Relaxed surfaces of Fe13Pt3 (Amm2)

Miller indices refer to the conventional cell with roughly a = 5.8 Å, b = 8.3 Å, c = 8.4 Å. A slab's termination, or an adsorbate's site, needn't be the most stable one. Unless it was free, the lattice is the bulk crystal's, which may come from another functional.

A (001) slab (39 Fe and 9 Pt atoms, net moment 116.7 μB), relaxed in r2SCAN with the first 24 atoms held:
48
Lattice="5.8055 0 0 0 8.3234 0 0 0 24.82" pbc="T T F"
Fe 0 0 5.829
Fe 2.903 0 5.874
Fe 1.422 2.087 5.999
Fe 4.384 2.087 5.999
Fe 0 4.162 6.006
Pt 2.903 4.162 5.999
Fe 1.422 6.237 5.999
Fe 4.384 6.237 5.999
Pt 1.414 0 7.959
Pt 4.392 0 7.959
Fe 0 2.173 8.046
Fe 0 6.151 8.046
Fe 2.903 2.123 8.059
Fe 1.431 4.162 8.056
Fe 4.375 4.162 8.056
Fe 2.903 6.2 8.059
Fe 2.903 4.162 10.048
Fe 1.427 2.105 10.117
Fe 4.379 2.105 10.117
Fe 0 4.162 10.06
Fe 1.427 6.218 10.117
Fe 4.379 6.218 10.117
Fe 0 0 10.185
Pt 2.903 0 10.262
Fe 0 1.991 12.211
Fe 2.903 2.037 12.217
Pt 1.426 4.162 12.164
Pt 4.38 4.162 12.164
Fe 0 6.332 12.211
Fe 2.903 6.286 12.217
Fe 1.412 0 12.269
Fe 4.394 0 12.269
Fe 0 0 14.284
Fe 2.903 0 14.258
Fe 1.426 2.064 14.277
Fe 4.379 2.064 14.277
Fe 1.426 6.26 14.277
Fe 4.379 6.26 14.277
Fe 0 4.162 14.38
Pt 2.903 4.162 14.478
Pt 1.466 0 16.336
Pt 4.34 0 16.336
Fe 0 2.115 16.343
Fe 0 6.209 16.343
Fe 2.903 2.136 16.368
Fe 1.368 4.162 16.447
Fe 4.437 4.162 16.447
Fe 2.903 6.188 16.368

A (001) slab with O added as an adsorbate (78 Fe, 1 O and 18 Pt atoms, net moment 234.9 μB), relaxed in r2SCAN with the first 48 atoms held:
97
Lattice="5.8055 8.3234 0 -5.8055 8.3234 0 0 0 24.82" pbc="T T F"
Fe -1.37 4.162 5.872
Fe 1.37 4.162 5.872
Fe -2.903 6.188 5.947
Fe 2.903 6.188 5.947
Fe -2.903 10.459 5.947
Fe 2.903 10.459 5.947
Fe -1.37 12.485 5.872
Fe 1.37 12.485 5.872
Fe 0 2.116 5.971
Fe 0 6.208 5.971
Pt -4.341 8.323 5.979
Pt -1.465 8.323 5.979
Pt 1.465 8.323 5.979
Pt 4.341 8.323 5.979
Fe 0 10.439 5.971
Fe 0 14.531 5.971
Pt -2.903 4.162 7.844
Pt 2.903 4.162 7.844
Fe 0 4.162 7.938
Fe 0 12.485 7.938
Fe 0 0 8.033
Fe -1.425 2.064 8.035
Fe 1.425 2.064 8.035
Fe -1.425 6.259 8.035
Fe 1.425 6.259 8.035
Fe 0 8.323 8.033
Fe -1.425 10.388 8.035
Fe 1.425 10.388 8.035
Fe -1.425 14.583 8.035
Fe 1.425 14.583 8.035
Fe -2.903 8.323 8.055
Fe 2.903 8.323 8.055
Fe -4.385 8.323 10.048
Fe -1.42 8.323 10.048
Fe 1.42 8.323 10.048
Fe 4.385 8.323 10.048
Fe 0 1.99 10.1
Fe -2.903 6.285 10.087
Fe 0 6.333 10.1
Fe 2.903 6.285 10.087
Fe 0 10.314 10.1
Fe -2.903 10.362 10.087
Fe 2.903 10.362 10.087
Fe 0 14.657 10.1
Pt -1.42 4.162 10.159
Pt 1.42 4.162 10.159
Pt -1.42 12.485 10.159
Pt 1.42 12.485 10.159
Pt -2.901 8.325 12.059
Fe -0.01 8.323 12.125
Pt 2.91 8.321 12.064
Fe 5.805 8.321 12.129
Fe -1.431 2.107 12.189
Fe 1.429 2.105 12.188
Fe -1.436 6.214 12.198
Fe 1.424 6.222 12.188
Fe -1.429 10.432 12.19
Fe 1.427 10.427 12.198
Fe -1.421 14.539 12.198
Fe 1.43 14.539 12.2
Fe -0.002 4.164 12.261
Fe 2.902 4.165 12.27
Fe 0.003 12.484 12.267
Fe 2.899 12.482 12.277
Fe 1.426 4.162 14.248
Fe 2.899 6.203 14.245
Fe -2.909 10.443 14.246
Fe 2.899 10.437 14.249
Fe -0.002 2.17 14.253
Fe -1.431 4.156 14.26
Fe -2.911 6.194 14.271
Fe -0.005 6.151 14.257
Pt -4.397 8.319 14.349
Pt 1.403 8.322 14.349
Fe -0.007 10.492 14.265
Fe -1.434 12.482 14.255
Fe 1.428 12.484 14.272
Fe 0.011 14.469 14.289
Pt -1.432 8.327 14.371
Pt 4.401 8.324 14.367
Fe -1.419 2.064 16.319
Fe 1.405 2.088 16.265
Fe 0.009 4.137 16.306
Pt 2.889 4.14 16.303
Fe -1.393 6.204 16.293
Fe 1.416 6.231 16.317
Fe 4.333 6.212 16.281
Fe -1.445 10.39 16.324
Fe 1.415 10.403 16.32
Fe -0.029 12.444 16.305
Pt 2.92 12.446 16.315
Fe 2.891 8.318 16.431
Fe 1.418 14.469 16.443
Fe -2.864 8.285 16.499
Fe 0.002 8.319 16.481
Fe 5.762 8.284 16.532
O -4.343 7.741 17.544

A (001) slab with O added as an adsorbate (78 Fe, 1 O and 18 Pt atoms, net moment 235 μB), relaxed in r2SCAN with the first 48 atoms held:
97
Lattice="5.8055 8.3234 0 -5.8055 8.3234 0 0 0 24.82" pbc="T T F"
Fe -1.37 4.162 5.872
Fe 1.37 4.162 5.872
Fe -2.903 6.188 5.947
Fe 2.903 6.188 5.947
Fe -2.903 10.459 5.947
Fe 2.903 10.459 5.947
Fe -1.37 12.485 5.872
Fe 1.37 12.485 5.872
Fe 0 2.116 5.971
Fe 0 6.208 5.971
Pt -4.341 8.323 5.979
Pt -1.465 8.323 5.979
Pt 1.465 8.323 5.979
Pt 4.341 8.323 5.979
Fe 0 10.439 5.971
Fe 0 14.531 5.971
Pt -2.903 4.162 7.844
Pt 2.903 4.162 7.844
Fe 0 4.162 7.938
Fe 0 12.485 7.938
Fe 0 0 8.033
Fe -1.425 2.064 8.035
Fe 1.425 2.064 8.035
Fe -1.425 6.259 8.035
Fe 1.425 6.259 8.035
Fe 0 8.323 8.033
Fe -1.425 10.388 8.035
Fe 1.425 10.388 8.035
Fe -1.425 14.583 8.035
Fe 1.425 14.583 8.035
Fe -2.903 8.323 8.055
Fe 2.903 8.323 8.055
Fe -4.385 8.323 10.048
Fe -1.42 8.323 10.048
Fe 1.42 8.323 10.048
Fe 4.385 8.323 10.048
Fe 0 1.99 10.1
Fe -2.903 6.285 10.087
Fe 0 6.333 10.1
Fe 2.903 6.285 10.087
Fe 0 10.314 10.1
Fe -2.903 10.362 10.087
Fe 2.903 10.362 10.087
Fe 0 14.657 10.1
Pt -1.42 4.162 10.159
Pt 1.42 4.162 10.159
Pt -1.42 12.485 10.159
Pt 1.42 12.485 10.159
Pt 2.906 8.323 12.048
Pt -2.9 8.323 12.058
Fe 0.005 8.323 12.11
Fe 5.799 8.323 12.125
Fe -1.426 2.11 12.197
Fe 1.428 2.104 12.203
Fe -1.43 6.216 12.199
Fe 1.43 6.214 12.189
Fe -1.43 10.431 12.199
Fe 1.43 10.433 12.189
Fe -1.426 14.537 12.197
Fe 1.428 14.543 12.203
Fe -2.903 4.166 12.277
Fe -0.001 4.16 12.269
Fe -2.903 12.481 12.277
Fe -0.001 12.487 12.269
Fe 2.896 6.19 14.248
Fe 2.896 10.457 14.248
Fe 0 2.17 14.295
Fe 1.429 4.142 14.266
Fe -1.431 4.165 14.273
Fe 0.013 6.143 14.26
Fe -2.904 6.217 14.275
Pt -4.415 8.323 14.332
Pt -1.391 8.323 14.339
Pt 1.423 8.323 14.342
Pt 4.37 8.323 14.347
Fe -2.904 10.43 14.275
Fe 0.013 10.503 14.26
Fe -1.431 12.482 14.273
Fe 1.429 12.505 14.266
Fe 0 14.477 14.295
Fe -1.477 2.124 16.305
Fe 0.026 4.123 16.326
Pt -2.924 4.211 16.319
Fe -1.37 6.214 16.315
Fe 1.425 6.212 16.314
Fe -1.37 10.433 16.315
Fe 1.425 10.435 16.314
Pt -2.924 12.436 16.319
Fe 0.026 12.524 16.326
Fe -1.477 14.523 16.305
Fe -4.388 6.325 16.418
Fe -2.755 8.323 16.443
Fe 2.879 8.323 16.437
Fe -4.388 10.322 16.418
Fe 0.028 8.323 16.469
Fe 5.658 8.323 16.49
O -4.335 8.323 17.44

A (001) slab with O added as an adsorbate (78 Fe, 1 O and 18 Pt atoms, net moment 235.2 μB), relaxed in r2SCAN with the first 48 atoms held:
97
Lattice="5.8055 8.3234 0 -5.8055 8.3234 0 0 0 24.82" pbc="T T F"
Fe 0 0 5.829
Fe 0 8.323 5.829
Fe -2.903 8.323 5.874
Fe 2.903 8.323 5.874
Fe -1.422 2.087 5.999
Fe 1.422 2.087 5.999
Pt -2.903 4.162 5.999
Fe 0 4.162 6.006
Pt 2.903 4.162 5.999
Fe -1.422 6.237 5.999
Fe 1.422 6.237 5.999
Fe -1.422 10.41 5.999
Fe 1.422 10.41 5.999
Fe 0 12.485 6.006
Fe -1.422 14.56 5.999
Fe 1.422 14.56 5.999
Fe 0 2.173 8.046
Fe 0 6.151 8.046
Pt -4.392 8.323 7.959
Pt -1.414 8.323 7.959
Pt 1.414 8.323 7.959
Pt 4.392 8.323 7.959
Fe 0 10.496 8.046
Fe 0 14.474 8.046
Fe -1.431 4.162 8.056
Fe 1.431 4.162 8.056
Fe -2.903 6.2 8.059
Fe 2.903 6.2 8.059
Fe -2.903 10.447 8.059
Fe 2.903 10.447 8.059
Fe -1.431 12.485 8.056
Fe 1.431 12.485 8.056
Fe -2.903 4.162 10.048
Fe 2.903 4.162 10.048
Fe -1.427 2.105 10.117
Fe 1.427 2.105 10.117
Fe 0 4.162 10.06
Fe -1.427 6.218 10.117
Fe 1.427 6.218 10.117
Fe -1.427 10.429 10.117
Fe 1.427 10.429 10.117
Fe 0 12.485 10.06
Fe -1.427 14.542 10.117
Fe 1.427 14.542 10.117
Fe 0 0 10.185
Fe 0 8.323 10.185
Pt -2.903 8.323 10.262
Pt 2.903 8.323 10.262
Fe -0.003 1.991 12.214
Pt -1.424 4.163 12.156
Pt 1.425 4.163 12.159
Fe -2.903 6.287 12.231
Fe -0.003 6.334 12.214
Fe 2.903 6.289 12.214
Fe 0.003 10.315 12.214
Fe -2.903 10.36 12.214
Fe 2.903 10.362 12.23
Pt -1.425 12.486 12.159
Pt 1.424 12.486 12.156
Fe 0.003 14.658 12.214
Fe -4.394 8.324 12.272
Fe -1.411 8.324 12.272
Fe 1.411 8.325 12.272
Fe 4.394 8.325 12.272
Fe 0 0.002 14.294
Fe -1.426 2.074 14.299
Fe 1.435 2.063 14.271
Fe -1.425 6.254 14.299
Fe 1.434 6.265 14.271
Fe 4.371 6.265 14.271
Fe -2.903 8.318 14.255
Fe 0 8.326 14.294
Fe 2.903 8.334 14.255
Fe -1.435 10.386 14.271
Fe 1.426 10.397 14.299
Fe 1.425 14.578 14.299
Fe 0.004 4.164 14.367
Fe -0.004 12.487 14.367
Pt -2.903 4.164 14.454
Pt 2.903 4.164 14.47
Fe 0.057 2.088 16.334
Fe 0.057 6.241 16.334
Pt -4.319 8.282 16.339
Pt -1.487 8.282 16.339
Pt 1.486 8.371 16.339
Pt 4.319 8.371 16.339
Fe -0.057 10.412 16.334
Fe -0.057 14.565 16.334
Fe 1.381 4.165 16.425
Fe 2.903 6.215 16.371
Fe -2.903 10.438 16.371
Fe -1.381 12.488 16.425
Fe -1.267 4.165 16.481
Fe -2.903 6.111 16.469
Fe 2.903 10.541 16.469
Fe 1.267 12.488 16.481
O -2.903 4.166 17.444

A (001) slab (78 Fe and 18 Pt atoms, net moment 234.6 μB), relaxed in r2SCAN with the first 48 atoms held:
96
Lattice="5.8055 8.3234 0 -5.8055 8.3234 0 0 0 24.82" pbc="T T F"
Fe -1.37 4.162 5.872
Fe 1.37 4.162 5.872
Fe -2.903 6.188 5.947
Fe 2.903 6.188 5.947
Fe -2.903 10.459 5.947
Fe 2.903 10.459 5.947
Fe -1.37 12.485 5.872
Fe 1.37 12.485 5.872
Fe 0 2.116 5.971
Fe 0 6.208 5.971
Pt -4.341 8.323 5.979
Pt -1.465 8.323 5.979
Pt 1.465 8.323 5.979
Pt 4.341 8.323 5.979
Fe 0 10.439 5.971
Fe 0 14.531 5.971
Pt -2.903 4.162 7.844
Pt 2.903 4.162 7.844
Fe 0 4.162 7.938
Fe 0 12.485 7.938
Fe 0 0 8.033
Fe -1.425 2.064 8.035
Fe 1.425 2.064 8.035
Fe -1.425 6.259 8.035
Fe 1.425 6.259 8.035
Fe 0 8.323 8.033
Fe -1.425 10.388 8.035
Fe 1.425 10.388 8.035
Fe -1.425 14.583 8.035
Fe 1.425 14.583 8.035
Fe -2.903 8.323 8.055
Fe 2.903 8.323 8.055
Fe -4.385 8.323 10.048
Fe -1.42 8.323 10.048
Fe 1.42 8.323 10.048
Fe 4.385 8.323 10.048
Fe 0 1.99 10.1
Fe -2.903 6.285 10.087
Fe 0 6.333 10.1
Fe 2.903 6.285 10.087
Fe 0 10.314 10.1
Fe -2.903 10.362 10.087
Fe 2.903 10.362 10.087
Fe 0 14.657 10.1
Pt -1.42 4.162 10.159
Pt 1.42 4.162 10.159
Pt -1.42 12.485 10.159
Pt 1.42 12.485 10.159
Pt -2.904 8.32 12.059
Fe -0.001 8.32 12.121
Pt 2.903 8.32 12.059
Fe 0 16.642 12.121
Fe -1.429 2.102 12.193
Fe 1.428 2.102 12.193
Fe -1.43 6.213 12.194
Fe 1.428 6.213 12.193
Fe -1.43 10.426 12.193
Fe 1.429 10.426 12.194
Fe -1.429 14.536 12.194
Fe 1.43 14.536 12.195
Fe 0 4.157 12.265
Fe -2.904 12.481 12.273
Fe -0.001 12.481 12.265
Fe 2.902 12.481 12.274
Fe 0 2.165 14.265
Fe -1.431 4.153 14.262
Fe 1.43 4.153 14.261
Fe -0.001 6.142 14.266
Fe -2.904 6.19 14.26
Fe 2.901 6.194 14.256
Fe -2.906 10.437 14.255
Fe 2.902 10.437 14.257
Fe -0.003 10.488 14.265
Fe -1.434 12.477 14.26
Fe 1.429 12.475 14.262
Fe -0.001 14.464 14.268
Pt -4.395 8.312 14.356
Pt -1.414 8.314 14.355
Pt 1.408 8.316 14.354
Pt 4.394 8.314 14.354
Fe -1.419 2.074 16.316
Fe 1.419 2.069 16.317
Fe 0.001 4.148 16.311
Fe -1.418 6.224 16.314
Fe 1.42 6.228 16.316
Fe -1.43 10.398 16.317
Fe 1.42 10.401 16.318
Pt -2.909 12.472 16.317
Fe -0.007 12.471 16.301
Pt 2.905 12.473 16.318
Fe -1.43 14.548 16.315
Fe 1.42 14.543 16.321
Fe -2.905 8.307 16.436
Fe 2.9 8.314 16.434
Fe -0.003 8.315 16.486
Fe -0.002 16.63 16.488
